Relaxed crystal structures

YPtZn (Pnma), relaxed in r2SCAN:
{"group": "Pnma", "cell": {"a": 6.92, "b": 4.161, "c": 8.075}, "sites": [["Y", "4c", 0.038, 0.25, 0.1878], ["Pt", "4c", 0.257, 0.25, 0.8823], ["Zn", "4c", 0.1417, 0.25, 0.565]]}

YNiZn (Pnma), relaxed in r2SCAN:
{"group": "Pnma", "cell": {"a": 6.74, "b": 3.992, "c": 7.832}, "sites": [["Y", "4c", 0.0394, 0.25, 0.1856], ["Ni", "4c", 0.2638, 0.25, 0.8794], ["Zn", "4c", 0.1407, 0.25, 0.5612]]}

TmYPd (Pnma), relaxed in r2SCAN:
{"group": "Pnma", "cell": {"a": 7.076, "b": 4.844, "c": 8.625}, "sites": [["Tm", "4c", 0.1426, 0.25, 0.0802], ["Y", "4c", 0.0161, 0.25, 0.6715], ["Pd", "4c", 0.2488, 0.25, 0.4058]]}

YHgIn (P63mc), relaxed in r2SCAN:
{"group": "P6_3mc", "cell": {"a": 4.788, "c": 7.5}, "sites": [["Y", "2a", 0, 0, 0], ["Hg", "2b", "1/3", "2/3", 0.1858], ["In", "2b", "1/3", "2/3", 0.7802]]}

YHgIn (P-62m), relaxed in r2SCAN:
{"group": "P-62m", "cell": {"a": 7.566, "c": 4.465}, "sites": [["Y", "3f", 0.4128, 0, 0], ["In", "3g", 0.744, 0, 0.5], ["Hg", "1a", 0, 0, 0], ["Hg", "2d", "1/3", "2/3", 0.5]]}
